Relaxed crystal structures

Cd2Zn2TeS3 (C2), relaxed in r2SCAN+rVV10:
{"group": "C2", "cell": {"a": 12.676, "b": 5.808, "c": 5.824, "beta": 116.25}, "sites": [["Cd", "4c", 0.1322, 0, 0.8653], ["Zn", "4c", 0.1337, 0.5381, 0.4036], ["Te", "2a", 0, 0.3006, 0], ["S", "2b", 0, 0.7438, 0.5], ["S", "4c", 0.2499, 0.2745, 0.7203]]}

Hg2Cd2TeSe3 (C2), relaxed in r2SCAN+rVV10:
{"group": "C2", "cell": {"a": 13.933, "b": 6.217, "c": 6.221, "beta": 116.66}, "sites": [["Cd", "4c", 0.1322, 0, 0.866], ["Hg", "4c", 0.1258, 0.5226, 0.3768], ["Te", "2a", 0, 0.2513, 0], ["Se", "2b", 0, 0.764, 0.5], ["Se", "4c", 0.2493, 0.2659, 0.7493]]}

Hg2Zn2TeS3 (C2), relaxed in r2SCAN+rVV10:
{"group": "C2", "cell": {"a": 12.688, "b": 5.821, "c": 5.846, "beta": 116.14}, "sites": [["Hg", "4c", 0.1263, 0, 0.8711], ["Zn", "4c", 0.1373, 0.5397, 0.4119], ["Te", "2a", 0, 0.3138, 0], ["S", "2b", 0, 0.7399, 0.5], ["S", "4c", 0.2488, 0.2714, 0.7182]]}
